Relaxed point defects in LaSb2AsLi4Na2 (R3m)

Each is one defect in a periodic cell, named by the atoms that it adds and removes. Nearby atoms may have rearranged, and its site needn't be the most stable one. Unless it was free, the lattice is the bulk crystal's, which may come from another functional.

One interstitial As atom (As8La7Li28Na14Sb14, charge +2, atomic moments summing to 0.5 μB), relaxed in r2SCAN+rVV10:
71
Lattice="9.2789 8.0358 0 -2.3197 12.0537 0 0 5.3572 11.3116" pbc="T T T"
La 2.301 4.01 0.044
La -0.047 7.989 0.011
La -2.297 12.006 0.011
La 4.65 16.067 0.013
Li 4.728 10.647 1.193
Sb 2.32 9.35 1.939
Sb 6.997 9.323 1.874
Sb -0.054 13.388 1.949
Sb 4.639 5.297 1.953
Sb 0.014 5.362 1.973
Sb 4.646 13.339 1.967
Sb 6.947 17.37 1.953
Li -0.012 2.669 2.723
Li -0.044 10.68 2.686
Li 2.3 14.725 2.716
Li 4.645 18.712 2.699
Li 2.341 6.673 2.762
Li 6.972 14.71 2.754
As 4.308 10.91 3.598
Na 4.687 7.986 3.796
Na 7.018 12.031 3.823
Na 6.93 20.066 3.847
Na 2.313 4.004 3.866
Na -0.002 8.024 3.874
Na 1.964 12.224 3.938
Na 4.639 16.052 3.882
Li 0 5.359 4.924
Li 2.304 9.403 4.934
Li 6.942 9.362 4.923
Li 2.318 17.386 4.922
Li 6.953 17.389 4.902
Li -0.132 13.432 4.984
Li 4.587 13.363 4.965
Sb 2.336 6.703 5.827
Sb 4.638 18.734 5.839
Sb -0.008 10.705 5.85
Sb 2.302 14.708 5.865
Sb 6.934 14.701 5.854
Sb 6.916 22.771 5.852
Sb 4.675 10.681 6.193
Li -0.007 8.025 6.796
Li -0.011 16.081 6.798
Li 4.638 16.065 6.806
Li 6.972 20.074 6.789
Li 4.656 7.919 6.853
Li 2.267 12.065 6.912
Li 7.029 12.078 6.895
Na 0.031 5.379 7.785
Na 2.291 9.32 7.823
Na -0.014 13.427 7.803
Na 4.633 13.436 7.843
Na 2.326 17.34 7.791
Na 6.953 17.393 7.76
Na 4.703 21.353 7.828
Li 0.024 10.719 8.844
Li 2.337 6.682 8.874
Li 6.975 14.724 8.949
Li 4.647 18.694 8.948
Li 6.963 22.769 8.897
Li 2.332 14.712 8.984
Li 4.633 10.671 9.073
As 0.044 8.023 9.579
As 2.333 12.036 9.632
As 6.996 12.018 9.624
As 0.013 16.062 9.596
As 2.339 20.077 9.604
As 6.989 20.088 9.605
As 4.664 16.058 9.706
La 4.674 13.211 11.292
La 7.145 17.438 11.257
La 2.197 17.46 11.305

One interstitial Sb atom (As7La7Li28Na14Sb15, charge +1), loosely relaxed in r2SCAN+rVV10:
71
Lattice="9.2789 8.0358 0 -2.3197 12.0537 0 0 5.3572 11.3116" pbc="T T T"
La 4.683 8.038 0.024
La 0.092 8.079 0.041
La 7.518 11.855 0.165
Sb 2.366 9.438 1.922
Sb 6.963 17.394 1.902
Sb 0.131 5.413 2.041
Sb 4.653 5.374 1.951
Sb 7.021 9.318 1.999
Sb -0.024 13.435 1.954
Sb 4.635 13.393 2.045
Li 7.027 14.736 2.617
Li 0.017 10.723 2.711
Li 4.697 10.711 2.729
Li 2.29 14.762 2.711
Li 4.669 18.727 2.735
Li 2.389 6.764 2.778
Li 0.056 2.69 2.882
Na 0.024 8.067 3.843
Na 4.685 8.061 3.843
Na 2.321 12.059 3.833
Na 4.693 16.084 3.831
Na 6.986 20.06 3.812
Na 2.363 4.059 3.856
Na 7.003 12.091 3.879
Li 0.046 5.4 4.91
Li 2.349 9.402 4.862
Li 6.999 9.394 4.883
Li 0.006 13.414 4.876
Li 2.346 17.435 4.86
Li 6.987 17.424 4.906
Li 4.668 13.396 4.98
Sb 2.36 6.731 5.794
Sb 0.03 10.736 5.788
Sb 4.673 10.752 5.797
Sb 2.352 14.749 5.78
Sb -2.289 14.775 5.823
Sb 6.975 14.771 5.821
Sb 4.649 18.769 5.773
Li 4.652 8.086 6.747
Li 4.654 16.108 6.732
Li 6.976 20.103 6.676
Li 0.024 8.083 6.763
Li 2.345 12.073 6.767
Li 6.994 12.146 6.784
Li 0.012 16.107 6.756
Na 0.046 5.429 7.74
Na 2.366 9.393 7.717
Na 0.052 13.442 7.722
Na 2.289 17.384 7.714
Na 4.666 21.628 7.701
Na 4.635 13.394 7.775
Na 6.919 17.419 7.83
Li 4.383 19.056 8.528
Li 2.346 6.757 8.81
Li 0.12 10.7 8.791
Li 4.616 10.77 8.845
Li 7.008 22.912 8.849
Li 2.298 14.737 8.923
Li 7.018 14.713 8.882
As 0.115 8 9.478
As 4.626 15.927 9.497
As 0.042 16.119 9.545
As 2.213 20.242 9.499
Sb 7.019 20.157 9.527
As 2.364 12.102 9.584
As 6.998 12.093 9.583
As 5.027 18.171 10.711
La 2.41 9.404 11.287
La -2.27 17.367 11.309
La 2.169 17.513 11.29
La 4.553 21.502 11.301

One interstitial Sb atom (As7La7Li28Na14Sb15, charge +3), relaxed in r2SCAN+rVV10:
71
Lattice="9.2789 8.0358 0 -2.3197 12.0537 0 0 5.3572 11.3116" pbc="T T T"
La 2.243 4.052 0.03
La -0.086 8.029 0.009
La 2.295 12.12 0.023
La 6.944 12.07 0.012
Li 6.948 6.728 0.823
Sb -0.059 5.376 1.941
Sb 4.598 5.396 1.873
Sb 6.927 9.388 1.899
Sb 6.889 17.456 1.91
Sb 2.228 9.404 2.045
Sb -0.012 13.442 1.966
Sb 4.6 13.374 1.968
Li 2.249 6.683 2.619
Li 4.621 10.742 2.64
Li -0.036 2.717 2.732
Li 6.908 14.747 2.695
Li 2.292 14.781 2.724
Li -0.09 10.768 2.8
Na 4.537 18.801 3.271
Na 2.292 4.043 3.844
Na -0.124 8.05 3.841
Na 2.256 12.132 3.845
Na 6.924 12.071 3.843
Na 4.621 15.985 3.866
Na 7.003 20.194 3.872
Sb 4.331 8.203 4.052
Li -0.082 5.372 4.848
Li 6.921 9.384 4.946
Li 4.598 13.401 4.886
Li -0.028 13.458 4.934
Li 2.304 17.433 4.934
Li 2.063 9.514 4.976
Li 6.89 17.447 4.959
Sb 2.273 6.761 5.787
Sb 4.56 10.706 5.828
Sb 9.246 10.775 5.841
Sb 2.296 14.76 5.828
Sb -0.102 10.781 5.863
Sb 6.91 14.743 5.852
Sb 4.585 18.791 6.111
Li -0.062 8.109 6.815
Li 2.217 12.115 6.809
Li 6.97 12.088 6.819
Li 0.002 16.072 6.807
Li 4.605 16.072 6.841
Li 6.926 20.155 6.852
Li 4.615 8.062 6.994
Na -0.05 5.385 7.784
Na 2.266 9.47 7.827
Na -0.059 13.445 7.796
Na 4.603 13.423 7.795
Na 2.302 17.397 7.831
Na 6.924 17.419 7.83
Na 4.626 21.495 7.839
Li 2.338 6.777 8.913
Li -0.043 10.762 8.891
Li 6.923 14.738 8.939
Li 2.267 14.762 8.85
Li 4.605 18.755 8.949
Li 6.92 22.822 8.962
Li 4.615 10.741 9.097
As 0.001 8.099 9.569
As 2.277 12.106 9.587
As 6.933 12.096 9.586
As 0.017 16.119 9.595
As 4.601 16.11 9.625
As 2.286 20.111 9.649
As 6.958 20.118 9.614
La 0.161 5.493 11.266
La 4.44 13.525 11.272
La 4.624 21.242 11.304

One interstitial Sb atom (As7La7Li28Na14Sb15, charge -1), loosely relaxed in r2SCAN+rVV10:
71
Lattice="9.2789 8.0358 0 -2.3197 12.0537 0 0 5.3572 11.3116" pbc="T T T"
La 4.645 8.071 0.002
La 7.198 11.714 0.003
La 2.549 12.197 0.042
As 5.447 13.872 0.05
Sb 0.004 5.349 1.895
Sb 2.339 9.39 1.919
Sb 0.002 13.417 1.906
Sb 6.95 17.423 1.889
Sb 4.555 5.409 2.014
Sb 6.978 9.262 1.997
Li 6.845 14.666 2.038
Sb 4.425 13.244 2.414
Li 0.021 10.715 2.636
Li 0.008 2.69 2.75
Li 2.271 6.74 2.717
Li 4.667 10.599 2.814
Li 2.237 14.788 2.814
Li 4.634 18.702 2.806
Na -0.13 7.999 3.746
Na 7 20.07 3.749
Na 2.284 4.076 3.832
Na 6.972 12.153 3.841
Na 4.727 16.003 3.85
Na 4.644 7.992 3.866
Na 2.23 11.99 3.915
Li 2.3 9.328 4.83
Li -0.005 13.432 4.836
Li -0.002 5.397 4.864
Li 6.982 9.384 4.868
Li 2.344 17.387 4.895
Li 6.96 17.419 4.876
Li 4.654 13.393 5.084
Sb 0.031 10.713 5.739
Sb 2.342 6.705 5.785
Sb 4.661 10.697 5.829
Sb 2.328 14.748 5.848
Sb -2.298 14.784 5.754
Sb 4.649 18.738 5.794
Sb 6.99 14.765 5.866
Li 7.006 20.12 6.567
Li 0.032 8.065 6.728
Li 4.676 8.036 6.791
Li 2.366 12.046 6.8
Li 7.004 12.097 6.782
Li 0.032 16.117 6.786
Li 4.677 16.083 6.805
Na 0.07 5.448 7.726
Na 2.357 9.327 7.712
Na 0.097 13.456 7.671
Na 7.001 17.446 7.736
Na 4.685 21.44 7.726
Na 4.667 13.423 7.824
Na 2.347 17.417 7.783
Li 0.154 10.69 8.828
Li 4.615 10.735 8.768
Li 7.005 14.733 8.765
Li 7.018 22.924 8.821
Li 2.393 6.714 8.909
Li 2.368 14.771 8.9
Li 4.649 18.753 8.951
Sb 7.156 20.209 9.275
As 0.137 8.016 9.475
As 2.396 12.08 9.547
As 7.02 12.196 9.493
As 4.694 15.982 9.549
As 2.257 20.2 9.514
As 0.09 16.144 9.568
La 2.36 9.394 11.297
La 0.101 13.457 11.267
La -2.231 17.417 11.297
La 4.45 21.8 11.274

One interstitial Sb atom (As7La7Li28Na14Sb15, charge +2, atomic moments summing to 0.5 μB), loosely relaxed in r2SCAN+rVV10:
71
Lattice="9.2789 8.0358 0 -2.3197 12.0537 0 0 5.3572 11.3116" pbc="T T T"
La 2.25 4.066 0.023
La -0.087 8.065 0.011
La 4.404 8.186 0.006
La 2.263 12.108 0.02
La 6.935 12.075 0.023
Li 6.919 6.732 0.844
Sb -0.068 5.383 1.946
Sb 4.583 5.405 1.881
Sb 6.916 9.387 1.905
Sb 2.114 9.473 1.889
Sb 6.861 17.457 1.921
Sb 4.59 13.37 1.974
Sb -0.029 13.467 1.969
Li 2.254 6.773 2.613
Li 4.54 10.689 2.64
Li -0.045 2.724 2.734
Li -0.118 10.787 2.741
Li 6.901 14.739 2.697
Li 2.288 14.792 2.722
Na 4.522 18.81 3.32
Na 2.295 4.086 3.836
Na -0.126 8.057 3.819
Na 6.901 12.033 3.841
Na 2.249 12.135 3.826
Na 4.629 15.981 3.884
Na 7.006 20.188 3.888
Sb 4.349 8.206 4.103
Li -0.089 5.362 4.842
Li 2.094 9.508 4.871
Li 4.6 13.388 4.891
Li -0.021 13.469 4.926
Li 6.914 9.328 4.976
Li 6.908 17.437 4.984
Li 2.343 17.479 4.956
Sb 2.279 6.757 5.792
Sb 4.58 10.704 5.85
Sb -0.069 10.777 5.847
Sb 2.307 14.765 5.833
Sb 6.93 22.817 5.836
Sb 6.922 14.723 5.853
Sb 4.684 18.726 6.173
Li -0.04 8.103 6.799
Li 2.232 12.109 6.801
Li 6.973 12.07 6.822
Li 0.001 16.083 6.801
Li 4.635 16.057 6.873
Li 6.952 20.131 6.878
Li 4.678 8.025 6.973
Na -0.049 5.382 7.781
Na 2.288 9.461 7.796
Na 4.61 13.408 7.819
Na -0.05 13.451 7.789
Na 2.308 17.392 7.833
Na 6.966 17.399 7.848
Na 4.637 21.483 7.851
Li 2.326 6.779 8.894
Li -0.032 10.769 8.896
Li 2.263 14.763 8.876
Li 6.915 14.73 8.963
Li 4.631 18.741 8.957
Li 6.922 22.827 8.956
Li 4.618 10.746 9.088
As -0.029 16.141 9.545
As -0.006 8.106 9.57
As 2.271 12.106 9.576
As 6.938 12.097 9.599
As 4.588 16.103 9.638
As 2.277 20.124 9.633
As 6.952 20.126 9.627
La 0.147 5.488 11.251
La 4.624 21.244 11.295

One interstitial Na atom (As7La7Li28Na15Sb14, charge +1), loosely relaxed in r2SCAN+rVV10:
71
Lattice="9.2789 8.0358 0 -2.3197 12.0537 0 0 5.3572 11.3116" pbc="T T T"
La 2.319 4.008 0.042
La 4.643 7.81 0.001
La 0.001 8.027 0.035
La 2.14 12.145 0.006
La 4.649 16.036 0.037
La 6.94 20.076 0.045
Li 4.638 10.705 0.852
Sb 2.315 9.371 1.916
Sb 6.918 9.363 1.923
Sb 4.62 13.345 1.929
Sb 4.629 5.289 1.987
Sb 0.005 5.372 1.988
Sb -0.067 13.387 1.985
Sb 6.937 17.389 1.969
Li -0.034 2.673 2.748
Li 2.321 6.695 2.743
Li -0.026 10.698 2.727
Li 2.304 14.694 2.749
Li 6.944 14.719 2.735
Li 4.632 18.725 2.727
Na 4.623 10.693 3.291
Na 2.312 4.005 3.883
Na 4.646 7.89 3.906
Na -0.008 8.04 3.878
Na 2.188 12.092 3.903
Na 7.048 12.099 3.901
Na 4.64 16.036 3.887
Na 6.928 20.073 3.883
Li 6.949 17.392 4.922
Li 0.018 5.367 4.951
Li 2.312 9.355 4.982
Li 6.945 9.36 4.99
Li -0.054 13.396 4.955
Li 4.63 13.367 4.989
Li 2.317 17.346 4.956
Sb 2.326 6.683 5.857
Sb -0.007 10.706 5.852
Sb 2.313 14.704 5.87
Sb 6.956 14.718 5.866
Sb 4.635 18.724 5.863
Sb 6.944 22.765 5.861
Sb 4.632 10.691 6.098
Li -0.001 8.031 6.816
Li -0.006 16.073 6.818
Li 4.646 16.055 6.835
Li 6.968 20.083 6.818
Li 4.641 8.001 6.869
Li 2.307 12.047 6.865
Li 6.965 12.043 6.87
Na -0.008 5.359 7.797
Na 2.303 9.359 7.828
Na 0.005 13.422 7.8
Na 4.631 13.406 7.834
Na 2.33 17.371 7.799
Na 6.954 17.403 7.776
Na 4.652 21.384 7.835
Li 2.303 6.695 8.863
Li 0.022 10.733 8.857
Li 4.645 10.668 8.936
Li 6.959 22.766 8.908
Li 2.337 14.73 8.997
Li 6.95 14.738 8.964
Li 4.639 18.705 8.973
As 0.027 8.043 9.605
As 2.317 12.04 9.639
As 6.989 12.036 9.643
As -0.012 16.08 9.606
As 2.317 20.078 9.639
As 6.992 20.102 9.607
As 4.66 16.067 9.654
La 7.131 17.486 11.288

One interstitial Li atom (As7La7Li29Na14Sb14, charge +1), relaxed in r2SCAN+rVV10:
71
Lattice="9.2789 8.0358 0 -2.3197 12.0537 0 0 5.3572 11.3116" pbc="T T T"
Li 4.63 10.705 0.847
Sb 4.622 5.288 1.941
Sb 0.01 5.379 1.939
Sb 2.366 9.403 1.911
Sb 6.864 9.398 1.915
Sb 4.615 13.301 1.911
Sb -0.081 13.394 1.938
Sb 6.931 17.397 1.923
Li -0.047 2.685 2.706
Li 2.327 6.704 2.705
Li -0.02 10.704 2.688
Li 2.299 14.691 2.712
Li 6.939 14.72 2.684
Li 4.621 18.735 2.693
Li 4.626 10.706 3.205
Na 2.304 4.004 3.832
Na -0.012 8.031 3.834
Na 4.64 7.964 3.835
Na 2.248 12.066 3.832
Na 6.998 12.088 3.836
Na 4.635 16.041 3.845
Na 6.928 20.086 3.836
Li 0.001 5.36 4.896
Li 2.321 9.368 4.887
Li 6.929 9.375 4.897
Li -0.037 13.389 4.897
Li 4.622 13.361 4.896
Li 2.31 17.374 4.896
Li 6.944 17.399 4.874
Sb 2.316 6.689 5.8
Sb -0.005 10.705 5.797
Sb 2.309 14.715 5.815
Sb 6.947 14.72 5.812
Sb 4.63 18.737 5.812
Sb 6.942 22.764 5.807
Sb 4.627 10.7 5.914
Li -0.005 8.03 6.765
Li 4.637 8.012 6.791
Li 6.957 12.045 6.794
Li 2.305 12.053 6.789
Li -0.011 16.076 6.765
Li 4.639 16.064 6.786
Li 6.968 20.084 6.766
Na -0.023 5.349 7.746
Na 2.307 9.365 7.748
Na 0.005 13.412 7.75
Na 2.323 17.39 7.75
Na 6.956 17.4 7.73
Na 4.629 13.401 7.757
Na 4.652 21.397 7.757
Li 2.291 6.7 8.812
Li 0.022 10.735 8.812
Li 4.644 10.676 8.843
Li 2.339 14.738 8.929
Li 6.94 14.74 8.902
Li 4.637 18.715 8.91
Li 6.956 22.764 8.872
As 0.02 8.047 9.557
As 2.324 12.045 9.574
As 6.976 12.029 9.578
As -0.02 16.087 9.563
As 4.655 16.075 9.615
As 2.313 20.09 9.571
As 6.993 20.108 9.564
La 7.117 17.495 11.234
La 2.307 9.37 11.291
La 4.633 13.185 11.255
La 0.009 13.412 11.308
La 9.234 13.385 11.306
La 2.148 17.504 11.263
La 4.647 21.374 11.303

One interstitial La atom (As7La8Li28Na14Sb14, charge +3), loosely relaxed in r2SCAN+rVV10:
71
Lattice="9.2789 8.0358 0 -2.3197 12.0537 0 0 5.3572 11.3116" pbc="T T T"
Sb -0.07 5.301 1.82
Sb 4.615 5.342 1.837
Sb 4.631 13.383 1.817
Sb 7.023 17.357 1.813
Sb 2.317 9.347 1.853
Sb 6.935 9.347 1.85
Sb -0.045 13.325 1.851
Li 4.739 18.656 2.308
Li 2.205 6.595 2.35
Li 4.623 10.815 2.49
Li 0 10.68 2.648
Li 2.296 14.706 2.557
Li -0.017 2.633 2.665
Li 6.95 14.703 2.652
Na 2.295 3.984 3.727
Na 0.01 7.968 3.71
Na 6.947 12.048 3.707
Na 2.304 12.066 3.721
Na 4.644 16.079 3.694
Na 6.944 20.015 3.715
La 4.632 7.967 3.789
Li 4.639 13.423 4.734
Li -0.041 5.312 4.765
Li 2.149 9.442 4.84
Li 7.119 9.437 4.836
Li -0.025 13.356 4.783
Li 2.305 17.175 4.849
Li 6.998 17.351 4.762
Sb 4.64 10.725 5.542
Sb 4.668 18.709 5.643
Sb 2.298 6.657 5.661
Sb -0.024 10.695 5.738
Sb -2.302 14.722 5.737
Sb 2.311 14.666 5.723
Sb 6.951 14.713 5.698
Li 4.654 16.062 6.629
Li -0.049 8.003 6.665
Li 2.313 12.035 6.668
Li 6.964 12.064 6.657
Li -0.007 16.022 6.7
Li 6.99 20.07 6.67
Na 4.651 8.019 6.951
Na 0.001 5.339 7.633
Na 0.007 13.359 7.639
Na 4.637 13.496 7.604
Na 6.943 17.396 7.633
Na 2.191 9.356 7.718
Na 2.318 17.275 7.685
Na 4.769 21.454 7.724
Li 4.63 10.842 8.238
Li 6.97 14.712 8.732
Li 2.295 6.645 8.837
Li -0.02 10.687 8.778
Li 2.305 14.685 8.775
Li 4.659 18.733 8.837
Li 7.01 22.762 8.784
As -0.026 7.965 9.465
As 2.43 11.981 9.479
As 6.864 11.991 9.481
As 0.018 16.05 9.485
As 4.634 16.113 9.453
As 7.012 20.061 9.471
As 2.328 20.163 9.686
Li 4.623 10.651 10.447
La 4.641 13.565 11.136
La 0.019 13.355 11.187
La -2.312 17.35 11.186
La 2.291 17.425 11.228
La 6.95 17.388 11.189
La 4.828 21.3 11.243
La 2.123 9.21 11.263

As in place of one Na atom (As8La7Li28Na13Sb14, charge +2), loosely relaxed in r2SCAN+rVV10:
70
Lattice="9.2789 8.0358 0 -2.3197 12.0537 0 0 5.3572 11.3116" pbc="T T T"
La 2.324 4.001 0.015
La 4.623 8.019 0.01
La 0.002 8.064 0.029
La 2.32 12.061 0.015
Sb 4.644 5.35 1.948
Sb 6.943 9.373 1.899
Sb 4.623 13.391 1.947
Sb 6.935 17.406 1.943
Sb -0.029 5.35 1.971
Sb 2.315 9.363 1.978
Sb -0.019 13.388 1.984
Li -0.026 2.667 2.572
Li 4.647 10.71 2.578
Li 4.638 18.762 2.554
Li 2.309 6.68 2.686
Li 0.001 10.699 2.697
Li 2.315 14.735 2.698
Li 6.942 14.747 2.678
Na 2.319 4.019 3.816
Na -0.01 8.024 3.825
Na 4.613 8 3.797
Na 2.305 12.057 3.812
Na 6.952 12.099 3.8
Na 4.641 16.067 3.785
Na 6.993 20.058 3.803
Li 6.972 9.376 4.617
Li -0.066 5.39 4.907
Li 2.296 9.294 4.904
Li -0.001 13.35 4.912
Li 4.665 13.436 4.891
Li 2.273 17.408 4.898
Li 7.023 17.419 4.894
Sb 0.046 10.712 5.848
Sb 2.321 14.724 5.838
Sb 6.929 14.774 5.844
Sb 2.303 6.639 5.855
Sb 4.738 10.642 5.859
Sb 4.644 18.858 5.864
Sb 6.878 22.74 5.906
Li -0.001 8.034 6.818
Li 4.58 7.986 6.905
Li 2.303 12.065 6.901
Li 6.964 12.15 6.917
Li 0.045 16.082 6.915
Li 4.638 16.061 6.895
Li 7.045 20.058 6.911
As 4.623 21.436 7.195
Na 0.011 5.387 7.84
Na 2.291 9.358 7.833
Na 0.02 13.411 7.85
Na 4.625 13.412 7.833
Na 6.974 17.394 7.824
Na 2.332 17.389 7.852
Li 2.32 6.68 8.935
Li 4.779 10.632 8.871
Li 0.026 10.708 8.921
Li 6.958 14.76 8.947
Li 4.645 18.904 8.878
Li 6.83 22.702 8.887
Li 2.326 14.738 8.951
As 0.018 8.049 9.615
As 2.351 12.053 9.6
As 6.972 12.128 9.622
As 0.015 16.069 9.611
As 4.644 16.101 9.599
As 2.273 20.061 9.617
As 7.031 20.08 9.615
La 4.632 21.417 11.243
La -2.276 17.388 11.301
La 6.968 17.436 11.298

As in place of one Na atom (As8La7Li28Na13Sb14, charge -2), loosely relaxed in r2SCAN+rVV10:
70
Lattice="9.2789 8.0358 0 -2.3197 12.0537 0 0 5.3572 11.3116" pbc="T T T"
La 4.578 8.042 0.009
La -2.262 12.02 -0.001
Sb 6.953 9.327 1.819
Sb 0.005 5.313 1.94
Sb 4.629 5.331 1.901
Sb 2.274 9.327 1.908
Sb 0.003 13.353 1.948
Sb 4.634 13.354 1.904
Sb 6.949 17.365 1.926
Li 4.6 10.672 2.632
Li 4.632 18.727 2.579
Li 0.024 2.643 2.672
Li 2.348 6.686 2.735
Li -0.057 10.699 2.75
Li 2.333 14.711 2.66
Li 6.95 14.661 2.71
Na 2.346 4 3.804
Na -0.02 7.999 3.811
Na 6.957 11.876 3.816
Na 2.314 12.033 3.779
Na 4.638 16.073 3.801
Na 4.788 8.105 3.941
Na 6.788 20.15 3.94
Li 0.003 5.343 4.845
Li 2.293 9.347 4.811
Li 0.006 13.355 4.834
Li 4.642 13.389 4.823
Li 2.314 17.421 4.869
Li 6.95 17.41 4.873
Sb 4.528 10.759 5.647
Sb -2.21 14.765 5.685
Sb 2.336 6.693 5.792
Li 6.954 9.487 5.845
Sb -0.028 10.695 5.79
Sb 2.339 14.723 5.785
Sb 6.957 14.707 5.795
Sb 4.633 18.733 5.851
Li 6.962 11.943 6.745
Li 2.317 12.017 6.733
Li -0.011 8 6.755
Li 0.03 16.063 6.757
Li 4.649 16.056 6.807
Li 4.901 8.27 7.04
Li 6.711 20.301 7.028
Na -0.002 5.296 7.735
Na 2.289 9.288 7.677
Na 0.03 13.326 7.705
Na 4.643 13.314 7.739
Na 2.321 17.473 7.732
Na 6.98 17.486 7.731
As 6.924 10.06 8.475
Li 2.332 14.726 8.833
Li 6.954 14.805 8.813
Li 4.649 18.919 8.828
Li 7.003 22.599 8.819
Li 2.278 6.609 8.895
Li 4.547 10.533 8.867
Li 0.078 10.645 8.9
As 0.024 8.005 9.537
As 2.362 12.019 9.528
As 0.004 16 9.545
As 4.632 16.081 9.55
As 6.986 12.277 9.618
As 2.125 19.93 9.642
As 7.18 19.92 9.633
La 4.653 21.389 11.228
La 2.314 9.278 11.295
La 0.014 13.319 11.29
La 2.314 17.386 11.286
La 6.98 17.394 11.289

As in place of one Na atom (As8La7Li28Na13Sb14, charge -4), loosely relaxed in r2SCAN+rVV10:
70
Lattice="9.2789 8.0358 0 -2.3197 12.0537 0 0 5.3572 11.3116" pbc="T T T"
Sb 4.636 5.354 1.863
Sb 2.304 9.359 1.917
Sb 4.627 13.387 1.884
Sb 6.96 17.394 1.87
Sb 0.01 5.344 1.962
Sb 6.961 9.388 1.95
Sb -0.027 13.389 1.963
Li 2.324 14.735 2.617
Li 4.641 18.733 2.629
Li 0.014 2.683 2.717
Li 2.357 6.703 2.693
Li -0.047 10.722 2.707
Li 4.621 10.722 2.667
Li 6.956 14.69 2.699
Na 4.643 16.065 3.734
Na 2.339 4.013 3.809
Na 0.001 8.019 3.797
Na 2.304 12.057 3.79
Na 4.756 8.101 3.937
Na 6.966 11.925 3.952
Na 6.84 20.148 3.969
Li 0.013 5.362 4.848
Li 2.305 9.368 4.83
Li 4.634 13.412 4.817
Li 2.316 17.398 4.827
Li 6.963 17.385 4.819
Li 0.001 13.372 4.858
Li 6.945 9.39 5.708
Sb 4.535 10.784 5.684
Sb -2.217 14.778 5.73
Sb 4.639 18.641 5.693
Sb 2.336 6.697 5.779
Sb -0.001 10.696 5.771
Sb 2.323 14.728 5.786
Sb 6.964 14.721 5.772
Li 0.007 8.039 6.755
Li 2.319 12.045 6.777
Li 0.006 16.081 6.79
Li 4.662 16.067 6.759
Li 5.035 8.27 7.093
Li 6.957 11.626 7.084
Li 6.516 20.353 7.144
Na -0.097 5.336 7.722
Na 2.402 9.291 7.71
Na -0.057 13.332 7.735
Na 4.71 13.377 7.723
Na 2.315 17.479 7.722
Na 6.98 17.534 7.707
As 4.596 21.469 8.334
Li 4.775 10.655 8.848
Li 2.326 14.734 8.836
Li 4.609 18.937 8.837
Li 6.797 22.676 8.822
Li 2.213 6.585 8.92
Li 0.152 10.65 8.893
Li 6.941 14.902 8.9
As 0.018 8.042 9.514
As 2.406 12.059 9.508
As -0.006 16.018 9.536
As 4.637 16.152 9.518
As 6.968 12.464 9.655
As 1.992 19.877 9.673
As 7.317 19.885 9.669
La 4.664 21.423 11.135
La 2.314 9.309 11.295
La 0.03 13.342 11.284
La 4.671 13.447 11.282
La 9.219 13.415 11.305
La 2.276 17.401 11.285
La 7.011 17.425 11.304

As in place of one Na atom (As8La7Li28Na13Sb14, charge +1, atomic moments summing to 0.5 μB), loosely relaxed in r2SCAN+rVV10:
70
Lattice="9.2789 8.0358 0 -2.3197 12.0537 0 0 5.3572 11.3116" pbc="T T T"
La 2.296 3.999 0.028
La 0.001 8.042 0.007
La 4.65 8.029 0.009
La 2.3 12.052 0.029
La 6.982 12.053 0.009
Sb -0.018 5.378 1.941
Sb 4.652 5.351 1.949
Sb 6.961 9.378 1.935
Sb 4.634 13.391 1.948
Sb 2.311 9.365 1.982
Sb -0.016 13.378 1.962
Sb 6.923 17.409 1.954
Li 4.657 10.707 2.578
Li 4.635 18.775 2.572
Li 0.012 2.694 2.684
Li 2.322 6.692 2.694
Li -0.002 10.706 2.705
Li 2.323 14.727 2.673
Li 6.952 14.749 2.679
Na 2.351 4.022 3.813
Na -0.007 8.028 3.828
Na 4.643 8.035 3.842
Na 2.31 12.059 3.818
Na 6.98 12.11 3.803
Na 4.641 16.062 3.793
Na 7.011 20.084 3.819
Li 7.094 9.459 4.763
Li 0.003 5.397 4.87
Li 2.296 9.317 4.918
Li 0.035 13.396 4.89
Li 4.699 13.441 4.893
Li 2.286 17.417 4.908
Li 7.033 17.424 4.896
Sb -2.22 14.808 5.738
Sb 2.319 6.682 5.847
Sb 0.03 10.734 5.85
Sb 2.378 14.712 5.834
Sb 6.96 14.772 5.84
Sb 4.699 10.64 5.876
Sb 4.613 18.836 5.884
Li -0.01 8.043 6.814
Li 0.04 16.081 6.815
Li 7.048 11.965 6.869
Li 2.306 12.067 6.901
Li 4.66 16.042 6.9
Li 6.928 20.224 6.869
Li 4.487 7.939 6.974
As 4.347 21.271 7.29
Na 0.021 5.36 7.786
Na 2.251 9.365 7.845
Na 0.003 13.435 7.799
Na 4.689 13.365 7.813
Na 2.313 17.342 7.849
Na 6.976 17.467 7.807
Li 6.732 22.647 8.737
Li 4.738 10.602 8.917
Li 0.015 10.735 8.924
Li 2.349 14.708 8.929
Li 6.972 14.771 8.914
Li 4.603 18.887 8.915
Li 2.296 6.665 8.954
As 0.008 8.049 9.598
As 2.353 12.064 9.602
As 6.97 12.122 9.618
As 0.014 16.059 9.589
As 4.655 16.094 9.601
As 7.019 20.076 9.617
As 2.184 20.002 9.724
La 4.632 21.426 11.228
La -2.307 17.409 11.304
